Relaxed crystal structures

ThMnGeO (P4/nmm), relaxed in r2SCAN:
{"group": "P4/nmm", "origin": 2, "cell": {"a": 4.028, "c": 8.734}, "sites": [["Th", "2c", 0.25, 0.25, 0.1507], ["Mn", "2b", 0.75, 0.25, 0.5], ["Ge", "2c", 0.25, 0.25, 0.679], ["O", "2a", 0.75, 0.25, 0]]}

SmMnAsO (P4/nmm), relaxed in r2SCAN:
{"group": "P4/nmm", "origin": 2, "cell": {"a": 4.023, "c": 8.884}, "sites": [["Sm", "2c", 0.25, 0.25, 0.1273], ["Mn", "2b", 0.75, 0.25, 0.5], ["As", "2c", 0.25, 0.25, 0.6725], ["O", "2a", 0.75, 0.25, 0]]}

Ca2Mn2ZnAs2O2 (I4/mmm), relaxed in r2SCAN:
{"group": "I4/mmm", "cell": {"a": 4.011, "c": 18.241}, "sites": [["Ca", "4e", 0, 0, 0.4192], ["Zn", "2a", 0, 0, 0], ["Mn", "4d", 0, 0.5, 0.25], ["As", "4e", 0, 0, 0.1658], ["O", "4c", 0, 0.5, 0]]}

Ca2Sm2MgMn4As4O4 (I4/mmm), relaxed in r2SCAN:
{"group": "I4/mmm", "cell": {"a": 4.012, "c": 36.038}, "sites": [["Ca", "4e", 0, 0, 0.4593], ["Sm", "4e", 0, 0, 0.2184], ["Mg", "2a", 0, 0, 0], ["Mn", "8g", 0, 0.5, 0.1264], ["As", "4e", 0, 0, 0.0838], ["As", "4e", 0, 0, 0.3309], ["O", "4c", 0, 0.5, 0], ["O", "4d", 0, 0.5, 0.25]]}

Na2HfMn2As2O2 (I4/mmm), relaxed in r2SCAN:
{"group": "I4/mmm", "cell": {"a": 4.118, "c": 17.295}, "sites": [["Na", "4e", 0, 0, 0.4113], ["Hf", "2a", 0, 0, 0], ["Mn", "4d", 0, 0.5, 0.25], ["As", "4e", 0, 0, 0.1647], ["O", "4c", 0, 0.5, 0]]}

Na2TiMn2As2O2 (I4/mmm), relaxed in r2SCAN:
{"group": "I4/mmm", "cell": {"a": 3.951, "c": 17.226}, "sites": [["Na", "4e", 0, 0, 0.4146], ["Ti", "2a", 0, 0, 0], ["Mn", "4d", 0, 0.5, 0.25], ["As", "4e", 0, 0, 0.1611], ["O", "4c", 0, 0.5, 0]]}

KNaTiMn2As2O2 (I4mm), relaxed in r2SCAN:
{"group": "I4mm", "cell": {"a": 3.97, "c": 18.902}, "sites": [["K", "2a", 0, 0, 0.403], ["Na", "2a", 0, 0, 0.5796], ["Ti", "2a", 0, 0, 0.0132], ["Mn", "4b", 0, 0.5, 0.2315], ["As", "2a", 0, 0, 0.1493], ["As", "2a", 0, 0, 0.8113], ["O", "4b", 0, 0.5, 0.0057]]}

Ca2TbMgMn3As3O3 (P4/nmm), relaxed in r2SCAN:
{"group": "P4/nmm", "origin": 2, "cell": {"a": 3.992, "c": 27.042}, "sites": [["Ca", "2c", 0.25, 0.25, 0.7235], ["Ca", "2c", 0.25, 0.25, 0.615], ["Tb", "2c", 0.25, 0.25, 0.0396], ["Mg", "2c", 0.25, 0.25, 0.3307], ["Mn", "4f", 0.75, 0.25, 0.1616], ["Mn", "2b", 0.75, 0.25, 0.5], ["As", "2c", 0.25, 0.25, 0.8954], ["As", "2c", 0.25, 0.25, 0.2188], ["As", "2c", 0.25, 0.25, 0.4429], ["O", "2a", 0.75, 0.25, 0], ["O", "4f", 0.75, 0.25, 0.3308]]}

Ca2TbMgMn3As3O3 (P4/nmm), relaxed in r2SCAN:
{"group": "P4/nmm", "origin": 2, "cell": {"a": 3.971, "c": 27.768}, "sites": [["Ca", "2c", 0.25, 0.25, 0.1555], ["Ca", "2c", 0.25, 0.25, 0.6155], ["Tb", "2c", 0.25, 0.25, 0.0408], ["Mg", "2c", 0.25, 0.25, 0.8914], ["Mn", "4f", 0.75, 0.25, 0.2688], ["Mn", "2b", 0.75, 0.25, 0.5], ["As", "2c", 0.25, 0.25, 0.7869], ["As", "2c", 0.25, 0.25, 0.3246], ["As", "2c", 0.25, 0.25, 0.4442], ["O", "2a", 0.75, 0.25, 0], ["O", "4f", 0.75, 0.25, 0.1046]]}
